Relaxed point defects in Ag2SiSe3 (Cmc21)

Each is one defect in a periodic cell, named by the atoms that it adds and removes. Nearby atoms may have rearranged, and its site needn't be the most stable one. Unless it was free, the lattice is the bulk crystal's, which may come from another functional.

P in place of one Se atom (Ag16PSe23Si8, charge +1), loosely relaxed in r2SCAN+rVV10:
48
Lattice="0 7.3331 -6.6349 0 7.3331 6.6349 11.9217 0 0" pbc="T T T"
Se 5.955 8.323 -4.42
Se 1.887 8.909 -4.091
Se 10.044 8.881 -4.087
Se 4.04 5.165 -4.02
Se 7.896 5.17 -4.026
Si 5.97 6.18 -3.515
Si 11.919 9.964 -3.44
Ag 7.714 10.031 -3.275
Ag 1.714 6.495 -3.194
Ag 10.22 6.462 -3.191
Ag 4.205 10.042 -3.243
Se 11.917 2.671 -1.199
P 11.896 10.062 -1.16
Se 5.996 6.279 -1.106
Se 7.877 2.075 -0.763
Se 1.913 13.116 -0.764
Se 10.017 13.138 -0.771
Se 4.026 2.098 -0.706
Se 1.926 5.813 -0.682
Se 9.984 5.801 -0.675
Se 4.047 9.445 -0.717
Se 7.859 9.462 -0.734
Ag 1.454 8.34 -0.31
Ag 10.421 8.335 -0.342
Si 5.953 1.06 -0.181
Si -0.001 4.773 -0.194
Si 5.957 8.399 -0.176
Si 11.92 12.075 -0.223
Ag 1.625 0.892 0.023
Ag 10.276 0.925 0.02
Ag 7.65 4.495 0.108
Ag 4.287 4.569 0.06
Ag 4.229 11.918 0.077
Ag 7.714 11.922 0.07
Se 11.92 4.718 2.198
Se 5.94 8.332 2.227
Se 0.009 12.068 2.187
Se 1.874 8.855 2.382
Se 10.041 8.869 2.365
Se 4.043 5.166 2.595
Se 7.882 5.177 2.613
Si 11.918 9.908 3.014
Si 5.959 6.19 3.123
Ag 7.754 10.002 3.321
Ag 1.719 6.491 3.382
Ag 10.208 6.506 3.367
Ag 4.129 10.012 3.382
Se 5.955 6.274 5.531

P in place of one Se atom (Ag16PSe23Si8, atomic moments summing to 0.7 μB), loosely relaxed in r2SCAN+rVV10:
48
Lattice="0 7.3331 -6.6349 0 7.3331 6.6349 11.9217 0 0" pbc="T T T"
Se 5.972 8.339 -4.456
Se 4.052 5.188 -4.075
Se 7.89 5.174 -4.055
Se 1.898 8.866 -4.081
Se 10.05 8.865 -4.102
Si 5.973 6.197 -3.55
Si 0.01 9.926 -3.457
Ag 1.684 6.412 -3.261
Ag 10.249 6.412 -3.275
Ag 4.208 10.038 -3.294
Ag 7.735 10.013 -3.281
Se 0.006 2.7 -1.196
P 0.003 10.049 -1.19
Se 5.982 6.306 -1.144
Se 4.05 2.125 -0.752
Se 7.886 2.133 -0.761
Se 4.062 9.464 -0.753
Se 1.913 13.166 -0.766
Se 10.029 13.158 -0.79
Se 1.918 5.878 -0.711
Se 10.018 5.856 -0.727
Se 7.879 9.478 -0.734
Si 0.01 12.073 -0.289
Si 5.971 1.106 -0.221
Si 0.012 4.815 -0.226
Ag 1.507 8.423 -0.166
Si 5.971 8.43 -0.211
Ag 10.434 8.396 -0.207
Ag 10.272 0.947 0
Ag 1.653 0.954 0.019
Ag 4.235 4.603 0.004
Ag 7.701 4.593 0.043
Ag 4.229 11.941 0.013
Ag 7.718 11.953 0.03
Se 0.014 12.019 2.135
Se 0.007 4.693 2.165
Se 5.959 8.332 2.191
Se 10.04 8.852 2.432
Se 1.901 8.837 2.467
Se 4.059 5.172 2.553
Se 7.881 5.16 2.584
Si 0.008 9.89 3.033
Si 5.97 6.19 3.09
Ag 1.714 6.411 3.341
Ag 10.219 6.433 3.32
Ag 4.193 10.047 3.337
Ag 7.73 10.019 3.319
Se 5.972 6.309 5.495

P in place of one Se atom (Ag16PSe23Si8, charge -1), relaxed in r2SCAN+rVV10:
48
Lattice="0 7.3331 -6.6349 0 7.3331 6.6349 11.9217 0 0" pbc="T T T"
Se 5.945 8.365 -4.452
Se 4.033 5.221 -4.06
P 1.91 8.804 -4.103
Se 10.003 8.868 -4.102
Se 7.873 5.19 -4.049
Si 5.958 6.224 -3.552
Si 0.092 9.782 -3.645
Ag 10.284 6.403 -3.368
Ag 3.911 10.011 -3.412
Ag 7.7 10.041 -3.281
Ag 1.66 6.596 -3.213
Se 0.064 2.653 -1.172
Se 0.037 9.997 -1.18
Se 5.937 6.332 -1.141
Se 4.045 2.076 -0.801
Se 10.04 5.813 -0.821
Se 4.086 9.51 -0.806
Se 10.029 13.143 -0.769
Se 1.889 13.192 -0.815
Se 7.875 2.166 -0.73
Se 1.93 5.797 -0.734
Se 7.893 9.479 -0.736
Si 5.969 1.117 -0.22
Si 0.013 4.78 -0.226
Si 5.97 8.474 -0.231
Si 0.02 12.101 -0.249
Ag 10.261 0.951 -0.004
Ag 4.242 4.521 0.01
Ag 7.691 4.657 0.017
Ag 1.743 8.297 -0.011
Ag 10.284 8.276 -0.025
Ag 7.71 11.95 0.04
Ag 4.166 11.965 0.032
Ag 1.637 0.915 0.208
Se 11.839 4.645 2.138
Se 5.964 8.347 2.176
Se 0.105 12.013 2.159
Se 4.078 5.187 2.541
Se 10.017 8.884 2.516
Se 7.883 5.179 2.576
Se 1.904 8.811 2.559
Si 5.975 6.208 3.097
Si 0.013 9.889 3.071
Ag 1.666 6.312 3.254
Ag 10.211 6.433 3.333
Ag 4.229 10.08 3.308
Ag 7.67 10.053 3.36
Se 5.978 6.309 5.502

Bi in place of one Se atom (Ag16BiSe23Si8, charge -1), loosely relaxed in r2SCAN+rVV10:
48
Lattice="0 7.3331 -6.6349 0 7.3331 6.6349 11.9217 0 0" pbc="T T T"
Se 5.906 8.405 -4.455
Se 1.897 8.813 -4.323
Se 10.018 8.878 -4.279
Se 4.085 5.227 -4.217
Se 7.89 5.221 -4.094
Si 5.97 6.244 -3.603
Si 0.013 9.83 -3.575
Ag 1.771 6.449 -3.345
Ag 7.76 9.979 -3.317
Ag 10.142 6.541 -3.208
Ag 4.01 10.024 -3.185
Se 11.652 2.721 -1.175
Se 6.067 6.329 -1.199
Bi 0.656 9.704 -1.036
Se 1.955 5.643 -0.877
Se 9.994 13.009 -0.902
Se 7.863 2.138 -0.774
Se 4.109 2.249 -0.825
Se 9.988 5.897 -0.7
Se 4.041 9.319 -0.67
Se 7.931 9.533 -0.749
Se 1.808 13.349 -0.741
Ag 1.661 1.208 -0.251
Si 5.948 1.143 -0.223
Si 11.887 4.817 -0.24
Si 6.052 8.454 -0.246
Ag 3.963 11.863 -0.197
Si 11.92 12.081 -0.197
Ag 10.1 0.749 -0.108
Ag 10.366 8.421 -0.068
Ag 7.632 12.004 0.01
Ag 7.707 4.585 0.068
Ag 4.438 4.661 0.077
Ag 1.863 7.635 0.66
Se 0.068 4.653 2.115
Se 6.025 8.295 2.17
Se 11.845 12.151 2.227
Se 10.008 8.888 2.513
Se 4.054 5.166 2.59
Se 7.883 5.155 2.612
Se 1.946 9.068 2.736
Si 5.976 6.183 3.124
Si 11.855 10.007 3.085
Ag 10.306 6.416 3.231
Ag 1.684 6.475 3.294
Ag 7.666 10.091 3.329
Ag 4.537 10.189 3.306
Se 5.863 6.326 5.52

Bi in place of one Se atom (Ag16BiSe23Si8, charge +1), loosely relaxed in r2SCAN+rVV10:
48
Lattice="0 7.3331 -6.6349 0 7.3331 6.6349 11.9217 0 0" pbc="T T T"
Ag 2.191 7.629 -5.941
Se 5.731 8.282 -4.39
Se 9.927 8.91 -4.304
Se 7.879 5.239 -4.165
Se 4.1 4.936 -3.951
Bi 2.387 9.144 -3.628
Si 11.782 9.953 -3.622
Si 5.948 6.136 -3.527
Ag 1.758 6.424 -3.461
Ag 10.205 6.503 -3.474
Ag 7.635 9.852 -3.317
Ag 5.03 10.818 -2.642
Se 0.327 2.667 -1.253
Se 11.458 10.024 -1.207
Se 5.897 6.254 -1.115
Se 9.966 5.712 -0.99
Se 1.855 5.93 -0.862
Se 1.911 12.965 -0.948
Se 10.054 13.293 -0.882
Se 7.762 2.121 -0.653
Se 7.906 9.397 -0.746
Se 4.108 9.472 -0.658
Se 3.841 1.978 -0.647
Ag 1.537 8.51 -0.549
Si 11.897 4.786 -0.361
Si 11.866 12.121 -0.296
Ag 10.428 1.098 -0.183
Si 6.008 8.376 -0.161
Si 5.865 1.07 -0.137
Ag 4.049 4.521 -0.116
Ag 7.852 11.923 -0.088
Ag 7.665 4.625 0.045
Ag 4.26 12.026 0.105
Ag 10.011 7.89 0.349
Se 11.866 4.751 2.032
Se 0.005 12.055 2.106
Se 6.141 8.375 2.227
Se 1.797 8.8 2.199
Se 4.047 5.297 2.431
Se 7.823 5.058 2.622
Se 9.908 9.031 2.641
Si 0.014 9.893 3.01
Si 5.965 6.235 3.082
Ag 10.104 6.477 3.112
Ag 1.65 6.466 3.242
Ag 4.048 9.692 3.346
Ag 7.582 10.281 3.565
Se 5.989 6.295 5.5

Bi in place of one Se atom (Ag16BiSe23Si8, atomic moments summing to 0.7 μB), loosely relaxed in r2SCAN+rVV10:
48
Lattice="0 7.3331 -6.6349 0 7.3331 6.6349 11.9217 0 0" pbc="T T T"
Se 5.976 8.387 -4.463
Se 10.009 8.877 -4.283
Se 1.915 8.923 -4.209
Se 7.861 5.212 -4.105
Se 4.043 5.255 -4.097
Si 5.965 6.251 -3.572
Si 11.899 9.886 -3.589
Ag 4.201 10.091 -3.364
Ag 10.163 6.502 -3.343
Ag 7.781 10.018 -3.277
Ag 1.78 6.567 -3.218
Se 5.955 6.341 -1.165
Se 0.07 2.658 -1.146
Se 9.976 5.662 -0.879
Bi 11.844 9.548 -0.94
Se 10.071 13.113 -0.916
Se 4.059 2.101 -0.795
Se 7.869 2.137 -0.77
Se 1.964 5.698 -0.779
Se 4.105 9.527 -0.808
Se 1.901 13.086 -0.831
Se 7.908 9.478 -0.723
Si 5.971 1.104 -0.232
Si 0.005 4.774 -0.221
Si 5.983 8.465 -0.237
Si 0.004 12.083 -0.154
Ag 10.255 0.885 -0.148
Ag 1.717 0.849 -0.048
Ag 4.358 4.526 0.042
Ag 4.211 11.985 0.012
Ag 7.805 11.985 -0.026
Ag 7.571 4.572 0.058
Ag 2.096 8.063 0.172
Ag 9.854 7.862 0.366
Se 11.848 4.714 2.141
Se 5.933 8.345 2.158
Se 0.07 12.166 2.249
Se 4.033 5.232 2.536
Se 7.858 5.176 2.574
Se 1.903 8.924 2.614
Se 9.945 9.115 2.612
Si 5.953 6.216 3.095
Ag 10.137 6.587 3.145
Si 0.011 10.018 3.108
Ag 1.634 6.419 3.278
Ag 4.276 10.148 3.338
Ag 7.423 10.166 3.408
Se 5.988 6.303 5.495

Pd in place of one Si atom (Ag16PdSe24Si7, charge -2), loosely relaxed in r2SCAN+rVV10:
48
Lattice="0 7.3331 -6.6349 0 7.3331 6.6349 11.9217 0 0" pbc="T T T"
Se 5.912 8.381 -4.413
Se 10.384 8.876 -4.395
Se 4.32 4.914 -4.322
Se 7.954 5.263 -4.055
Pd 0.587 10.014 -4.105
Se 2.101 8.219 -3.887
Si 5.992 6.197 -3.558
Ag 3.522 10.248 -3.616
Ag 10.304 6.54 -3.488
Ag 8.137 9.75 -3.503
Ag 2.171 5.705 -3.107
Se 5.748 6.279 -1.166
Se 0.249 10.056 -1.225
Se 11.784 2.799 -1.133
Se 9.999 6.087 -0.949
Se 7.929 9.375 -0.868
Se 4.101 9.537 -0.871
Se 4.019 2.078 -0.793
Se 1.768 13.378 -0.815
Se 7.823 2.299 -0.658
Se 9.994 12.909 -0.723
Se 1.893 5.88 -0.552
Ag 4.024 12.103 -0.386
Si 5.969 8.468 -0.332
Ag 10.049 0.759 -0.197
Si 5.959 1.152 -0.171
Si 11.795 4.978 -0.186
Si 0.088 12.009 -0.186
Ag 7.796 4.899 -0.021
Ag 10.522 8.467 -0.02
Ag 1.765 8.436 0.116
Ag 7.666 11.742 0.127
Ag 1.502 1.16 0.204
Ag 4.031 4.385 0.324
Se 11.362 4.739 2.038
Se 6.144 8.286 2.105
Se 0.104 12.061 2.218
Se 9.986 8.974 2.5
Se 7.817 5.045 2.627
Se 3.909 5.437 2.68
Se 1.854 8.753 2.739
Si 5.978 6.189 3.112
Si 11.917 9.944 3.148
Ag 1.128 6.243 3.246
Ag 4.318 9.82 3.283
Ag 7.673 10.139 3.42
Ag 9.979 6.639 3.561
Se 6.13 6.36 5.513

Pd in place of one Si atom (Ag16PdSe24Si7), loosely relaxed in r2SCAN+rVV10:
48
Lattice="0 7.3331 -6.6349 0 7.3331 6.6349 11.9217 0 0" pbc="T T T"
Se 9.969 8.884 -4.84
Se 5.88 8.388 -4.463
Se 4.145 5.096 -4.111
Se 7.96 5.338 -4.012
Se 1.717 8.669 -3.919
Si 5.978 6.244 -3.529
Ag 3.954 9.955 -3.452
Ag 7.943 9.773 -3.444
Pd 11.552 9.746 -3.321
Ag 1.885 6.187 -3.235
Ag 10.122 6.989 -3.211
Se 0.116 2.698 -1.14
Se 5.846 6.315 -1.138
Se 7.781 2.266 -0.857
Se 10.004 5.868 -0.873
Se 0.169 9.949 -0.899
Se 4.007 2.113 -0.787
Se 7.906 9.466 -0.831
Se 4.127 9.569 -0.818
Se 10.019 12.937 -0.774
Se 1.892 13.187 -0.769
Se 1.906 5.855 -0.644
Si 5.946 1.142 -0.268
Si 5.983 8.462 -0.274
Si 11.881 4.836 -0.183
Si 0.066 12.071 -0.097
Ag 4.259 12.059 -0.066
Ag 7.671 4.723 0.049
Ag 10.243 8.311 0.004
Ag 4.165 4.523 0.122
Ag 1.949 8.312 0.117
Ag 1.769 0.906 0.219
Ag 7.681 11.826 0.182
Se 11.823 4.583 2.147
Se 6.044 8.289 2.122
Se 11.817 12.11 2.287
Se 7.894 5.073 2.622
Se 4.03 5.196 2.632
Se 10.045 8.877 2.566
Se 1.913 8.836 2.661
Si 5.997 6.146 3.094
Si 0.032 9.955 3.129
Ag 7.684 10.148 3.192
Ag 1.531 6.326 3.295
Ag 4.319 9.948 3.301
Ag 10.278 6.428 3.369
Se 6.105 6.333 5.497
Ag 10.135 8.149 5.868

Pd in place of one Si atom (Ag16PdSe24Si7, charge +2), loosely relaxed in r2SCAN+rVV10:
48
Lattice="0 7.3331 -6.6349 0 7.3331 6.6349 11.9217 0 0" pbc="T T T"
Se 5.939 8.299 -4.494
Se 7.801 5.087 -4.206
Se 1.188 8.819 -4.233
Se 10.678 8.805 -4.174
Se 4.076 5.077 -4.135
Si 5.947 6.165 -3.568
Ag 9.981 6.373 -3.612
Ag 1.989 6.506 -3.489
Ag 7.516 10.096 -3.312
Ag 4.484 10.175 -3.28
Pd 11.878 10.785 -3.08
Se 5.939 6.277 -1.191
Se 0.012 2.731 -1.095
Se 10.013 6.03 -1.012
Se 1.958 5.989 -0.908
Se 7.911 9.421 -0.86
Se 4.08 2.216 -0.792
Se 4.049 9.464 -0.842
Se 0.046 9.938 -0.795
Se 7.828 2.271 -0.713
Se 1.927 13.122 -0.64
Si 0.013 4.984 -0.534
Se 10.032 13.126 -0.493
Si 5.969 8.428 -0.316
Si 5.96 1.14 -0.245
Ag 1.924 0.981 -0.054
Ag 9.998 1.023 -0.059
Ag 4.363 11.92 -0.052
Ag 7.565 11.864 -0.132
Ag 4.116 4.67 -0.012
Ag 7.849 4.789 -0.045
Si 0.041 12.033 0.037
Ag 1.836 8.309 0.24
Ag 10.159 8.323 0.186
Se 11.696 4.966 1.763
Se 6.016 8.341 2.085
Se 0.086 11.952 2.374
Se 3.994 5.21 2.523
Se 7.891 5.168 2.53
Se 1.878 8.557 2.812
Se 10.028 8.639 2.755
Si 5.95 6.21 3.006
Si 0.009 9.75 3.214
Ag 4.191 9.916 3.238
Ag 7.758 9.999 3.337
Ag 1.402 5.979 3.493
Ag 10.302 6.102 3.626
Se 5.984 6.37 5.403

Pd in place of one Si atom (Ag16PdSe24Si7, charge +4), relaxed in r2SCAN+rVV10:
48
Lattice="0 7.3331 -6.6349 0 7.3331 6.6349 11.9217 0 0" pbc="T T T"
Se 6.007 8.395 -4.43
Se 10.025 8.594 -4.306
Se 1.972 8.728 -4.316
Se 7.794 5.116 -4.189
Se 4.056 5.166 -4.131
Pd 0.001 9.793 -3.57
Si 5.951 6.235 -3.547
Ag 9.98 6.256 -3.365
Ag 7.975 9.917 -3.36
Ag 1.916 6.441 -3.281
Ag 4.08 9.91 -3.333
Se 5.951 6.284 -1.16
Se 11.913 2.721 -1.085
Se 0.011 9.934 -1.06
Se 1.9 13.079 -0.851
Se 4.069 2.26 -0.765
Se 7.82 2.285 -0.799
Se 1.924 5.878 -0.777
Se 9.969 5.921 -0.8
Se 7.924 9.439 -0.785
Se 4.025 9.474 -0.754
Se 10.005 13.06 -0.693
Ag 10.051 0.938 -0.262
Si 5.97 8.423 -0.283
Ag 1.839 0.901 -0.238
Si 5.959 1.172 -0.202
Si 11.888 4.887 -0.193
Ag 7.629 11.911 -0.127
Ag 4.22 11.967 -0.054
Si 0.029 12.052 -0.142
Ag 4.206 4.687 0.129
Ag 7.724 4.697 0.143
Ag 10.299 8.282 0.139
Ag 1.694 8.267 0.162
Se 11.768 4.721 2.133
Se 5.943 8.285 2.119
Se 0.082 12.106 2.258
Se 10.031 8.917 2.612
Se 4.041 5.117 2.662
Se 7.921 5.147 2.669
Se 1.937 8.875 2.65
Si 5.972 6.182 3.112
Ag 1.617 6.349 3.208
Si 0.031 9.968 3.173
Ag 7.581 10.018 3.269
Ag 4.341 10.071 3.318
Ag 10.227 6.515 3.481
Se 5.948 6.389 5.501

Pd in place of one Si atom (Ag16PdSe24Si7, charge -4), loosely relaxed in r2SCAN+rVV10:
48
Lattice="0 7.3331 -6.6349 0 7.3331 6.6349 11.9217 0 0" pbc="T T T"
Ag 1.753 7.681 -5.929
Se 6.275 8.195 -4.595
Se 9.452 9.034 -4.262
Se 3.896 5.261 -4.151
Se 7.796 5.046 -4.128
Se 2.447 9.17 -4.055
Pd 11.894 9.255 -4.021
Si 5.892 6.111 -3.674
Ag 4.913 10.011 -3.354
Ag 10.467 6.882 -3.338
Ag 1.406 6.983 -3.13
Ag 7.924 10.613 -2.833
Se 11.716 9.944 -1.291
Se 0.121 2.715 -1.175
Se 5.824 6.292 -1.212
Se 10.015 5.857 -0.974
Se 4.074 9.56 -0.868
Se 1.769 13.056 -0.913
Se 10.086 13.188 -0.853
Se 3.904 1.986 -0.763
Se 7.812 2.151 -0.819
Se 1.876 5.923 -0.83
Se 7.908 9.278 -0.626
Si 5.905 1.137 -0.295
Si 11.894 4.859 -0.224
Si 5.886 8.434 -0.25
Si 11.85 11.896 -0.206
Ag 7.707 4.653 -0.116
Ag 1.576 8.446 -0.083
Ag 7.857 11.878 -0.121
Ag 4.115 12.037 -0.059
Ag 4.046 4.496 -0.043
Ag 10.499 8.149 0.215
Ag 10.837 0.664 0.404
Se 11.88 4.478 2.007
Se 5.634 8.382 2.164
Se 0.016 12.091 2.182
Se 7.867 5.43 2.413
Se 1.829 8.82 2.532
Se 4.093 5.078 2.561
Se 9.974 8.863 2.671
Ag 1.55 6.266 3.096
Si 5.906 6.272 3.06
Si 11.888 9.957 3.128
Ag 10.506 6.338 3.168
Ag 7.453 9.95 3.293
Ag 4.013 10.236 3.469
Se 5.993 6.305 5.455

Pd in place of one Si atom (Ag16PdSe24Si7, charge -3, atomic moments summing to 0.8 μB), relaxed in r2SCAN+rVV10:
48
Lattice="0 7.3331 -6.6349 0 7.3331 6.6349 11.9217 0 0" pbc="T T T"
Ag 10.099 7.71 -6.199
Se 5.979 8.33 -4.467
Se 4.225 4.991 -4.333
Se 2.506 8.308 -4.222
Pd 0.836 10.019 -4.163
Se 7.891 5.146 -4.075
Se 10.46 8.942 -4.046
Si 5.962 6.191 -3.588
Ag 8.08 9.821 -3.633
Ag 10.158 6.465 -3.52
Ag 2 6.025 -3.154
Ag 3.5 10.458 -3.106
Se 11.505 2.888 -1.195
Se 5.741 6.282 -1.206
Se 0.437 10.053 -1.217
Se 7.914 9.429 -0.989
Se 4.142 2.015 -0.915
Se 9.992 6.195 -0.918
Se 10.067 12.908 -0.913
Se 1.795 13.451 -0.857
Se 4.065 9.506 -0.657
Se 1.933 5.782 -0.614
Se 7.998 2.129 -0.536
Si 6.012 8.46 -0.362
Ag 4.066 12.151 -0.426
Si 0.147 12.034 -0.255
Si 6.029 1.098 -0.209
Ag 7.807 4.793 -0.223
Si 11.775 5.024 -0.214
Ag 10.519 8.629 -0.09
Ag 1.097 1.154 0.145
Ag 7.786 11.786 0.057
Ag 1.689 8.252 0.295
Ag 2.845 3.584 0.771
Se 11.533 4.763 2.023
Se 6.313 8.305 2.04
Se 0.066 12.124 2.154
Se 9.997 9.004 2.445
Se 7.815 5.057 2.472
Se 3.957 5.497 2.519
Se 1.917 8.957 2.829
Si 5.986 6.208 3.026
Si 11.896 10.02 3.125
Ag 1.219 6.436 3.153
Ag 9.98 6.57 3.292
Ag 4.704 9.985 3.283
Ag 7.782 10.134 3.637
Se 6.207 6.309 5.444

Pd in place of one Si atom (Ag16PdSe24Si7, charge -1, atomic moments summing to 0.8 μB), loosely relaxed in r2SCAN+rVV10:
48
Lattice="0 7.3331 -6.6349 0 7.3331 6.6349 11.9217 0 0" pbc="T T T"
Se 10.118 8.738 -4.89
Se 5.895 8.42 -4.433
Se 4.14 5.138 -4.126
Se 7.975 5.36 -3.979
Se 1.705 8.722 -4.012
Si 5.983 6.261 -3.533
Ag 8.17 9.619 -3.444
Ag 3.909 9.99 -3.39
Ag 1.852 6.288 -3.279
Pd 11.511 9.698 -3.209
Ag 10.145 7.069 -3.023
Se 11.753 2.717 -1.164
Se 5.872 6.31 -1.132
Se 10.035 12.697 -0.953
Se 7.778 2.244 -0.85
Se 0.526 9.949 -0.919
Se 4.015 2.115 -0.778
Se 4.094 9.495 -0.76
Se 7.9 9.511 -0.825
Se 1.864 13.298 -0.783
Se 1.909 5.729 -0.723
Se 9.987 5.948 -0.745
Si 6.001 8.457 -0.265
Si 5.936 1.131 -0.229
Ag 10.422 8.491 -0.22
Si 11.856 4.833 -0.135
Si 0.115 12.043 -0.143
Ag 4.164 12.024 -0.099
Ag 1.571 1.062 0.091
Ag 7.685 4.695 0.084
Ag 4.196 4.502 0.179
Ag 7.646 11.869 0.232
Ag 1.988 8.052 0.328
Se 6.068 8.276 2.135
Se 11.764 4.596 2.163
Se 11.826 12.145 2.233
Se 10.053 8.937 2.425
Se 7.877 5.02 2.666
Se 4.016 5.224 2.662
Se 1.933 8.918 2.763
Si 6.005 6.129 3.109
Si 0.004 10.008 3.104
Ag 1.446 6.371 3.237
Ag 7.688 10.163 3.189
Ag 10.245 6.538 3.291
Ag 4.446 10.028 3.335
Se 6.068 6.32 5.528
Ag 9.899 7.912 5.806

Pd in place of one Si atom (Ag16PdSe24Si7, charge +1, atomic moments summing to 0.8 μB), relaxed in r2SCAN+rVV10:
48
Lattice="0 7.3331 -6.6349 0 7.3331 6.6349 11.9217 0 0" pbc="T T T"
Se 5.968 8.35 -4.472
Se 10.015 8.715 -4.512
Se 4.086 5.136 -4.128
Se 7.858 5.154 -4.112
Se 1.906 8.705 -4.097
Si 5.969 6.201 -3.554
Pd 11.833 9.837 -3.503
Ag 7.908 9.908 -3.47
Ag 10.095 6.46 -3.406
Ag 4.124 9.905 -3.356
Ag 1.938 6.335 -3.176
Se 5.912 6.293 -1.169
Se 0.05 2.74 -1.085
Se 0.077 9.955 -1.005
Se 10.003 5.957 -0.863
Se 7.879 9.445 -0.863
Se 4.065 2.194 -0.797
Se 7.821 2.28 -0.791
Se 4.06 9.52 -0.768
Se 1.886 13.167 -0.825
Se 10.005 12.992 -0.681
Se 1.929 5.886 -0.636
Ag 10.102 0.883 -0.472
Si 5.964 1.153 -0.256
Si 5.96 8.438 -0.297
Si 11.871 4.916 -0.188
Ag 4.218 12.023 -0.065
Si 0.064 12.065 -0.122
Ag 1.844 0.931 0.025
Ag 7.592 11.844 0.01
Ag 4.241 4.605 0.108
Ag 7.758 4.745 0.067
Ag 10.219 8.364 0.073
Ag 1.776 8.333 0.179
Se 11.658 4.731 2.124
Se 5.954 8.265 2.101
Se 0.082 12.107 2.28
Se 4.02 5.127 2.637
Se 7.909 5.149 2.631
Se 10.016 8.944 2.585
Se 1.903 8.824 2.72
Si 5.961 6.143 3.084
Ag 1.533 6.282 3.214
Si 0.021 9.958 3.182
Ag 4.312 10.006 3.276
Ag 7.551 10.03 3.277
Ag 10.224 6.586 3.552
Se 6.02 6.355 5.48

Pd in place of one Si atom (Ag16PdSe24Si7, charge +3, atomic moments summing to 2.3 μB), relaxed in r2SCAN+rVV10:
48
Lattice="0 7.3331 -6.6349 0 7.3331 6.6349 11.9217 0 0" pbc="T T T"
Se 5.972 8.37 -4.466
Se 1.932 8.684 -4.294
Se 10.021 8.678 -4.294
Se 7.817 5.126 -4.183
Se 4.079 5.152 -4.147
Si 5.965 6.221 -3.559
Pd 0.018 9.831 -3.539
Ag 9.996 6.333 -3.375
Ag 4.077 9.877 -3.356
Ag 7.892 9.906 -3.391
Ag 1.937 6.365 -3.278
Se 5.944 6.274 -1.176
Se 11.906 2.741 -1.065
Se 0.027 9.95 -1.018
Se 4.087 2.25 -0.816
Se 7.841 2.268 -0.778
Se 9.974 5.949 -0.813
Se 7.9 9.432 -0.811
Se 4.032 9.467 -0.779
Se 1.904 13.097 -0.787
Se 1.908 5.931 -0.739
Se 10.011 13.049 -0.716
Si 5.963 8.412 -0.293
Ag 1.854 0.936 -0.21
Ag 10.071 0.911 -0.24
Si 5.965 1.16 -0.249
Si 11.888 4.918 -0.193
Ag 4.246 11.947 -0.06
Ag 7.63 11.887 -0.098
Si 0.023 12.054 -0.116
Ag 4.18 4.674 0.087
Ag 7.748 4.715 0.105
Ag 10.269 8.312 0.139
Ag 1.718 8.328 0.203
Se 11.804 4.742 2.128
Se 5.972 8.259 2.106
Se 0.036 12.104 2.283
Se 4.021 5.102 2.628
Se 7.91 5.13 2.646
Se 10.012 8.916 2.63
Se 1.926 8.877 2.71
Si 5.954 6.148 3.089
Si 0.013 9.962 3.196
Ag 1.627 6.352 3.277
Ag 4.365 10.043 3.255
Ag 7.568 10.034 3.31
Ag 10.243 6.49 3.45
Se 5.969 6.365 5.476
